Relaxed structures from a DFT study of gaseous InMe2Cl; name: chlorodimethylindium

They can include metastable forms and fragments. An ion may have rearranged or come apart. Learned potentials proposed many of the starting structures.

The cation of InMe2Cl (2 C, 1 Cl, 6 H and 1 In atoms, charge +1, doublet), relaxed in ωB97X-D3(BJ):
10
pbc="F F F"
In -0.644 0.622 0.561
C -0.392 -1.342 1.254
H -0.987 -1.456 2.16
H 0.667 -1.494 1.462
H -0.734 -2.021 0.474
C 0.802 0.725 -1.494
H 0.006 0.983 -2.188
H 1.446 1.53 -1.149
H 1.199 -0.285 -1.513
Cl -1.363 2.739 0.433

The anion of InMe2Cl (2 C, 1 Cl, 6 H and 1 In atoms, charge -1, doublet), relaxed in ωB97X-D3(BJ):
10
pbc="F F F"
In -0.912 -0.314 -0.36
C -0.701 1.468 0.933
H 0.23 1.984 0.67
H -0.665 1.191 1.992
H -1.535 2.156 0.777
C 0.866 -1.629 -0.336
H 1.752 -1.027 -0.566
H 0.774 -2.414 -1.091
H 1.001 -2.098 0.645
Cl -0.81 0.683 -2.663
